Relaxed point defects in Pr2Pt (Pnma)

Each is one defect in a periodic cell, named by the atoms that it adds and removes. Nearby atoms may have rearranged, and its site needn't be the most stable one. Unless it was free, the lattice is the bulk crystal's, which may come from another functional.

One interstitial H atom (HPr8Pt4), relaxed in r2SCAN with the lattice free:
13
Lattice="-0.0001 -4.9449 0.0001 -7.3483 0.0001 -0.6128 -0.7648 -0.0002 -9.4941" pbc="T T T"
Pt -6.03 -3.714 -8.711
Pr -1.643 -3.714 -8.605
Pr -4.136 -1.241 -8.483
H -1.533 -1.241 -8.435
Pr -7.612 -1.241 -6.988
Pr -5.028 -3.714 -5.934
Pt -2.09 -3.714 -5.626
Pt -6.007 -1.241 -4.479
Pr -3.088 -1.241 -4.265
Pr -0.479 -3.714 -3.119
Pr -3.894 -3.714 -1.724
Pt -2.054 -1.241 -1.554
Pr -6.464 -1.241 -1.476
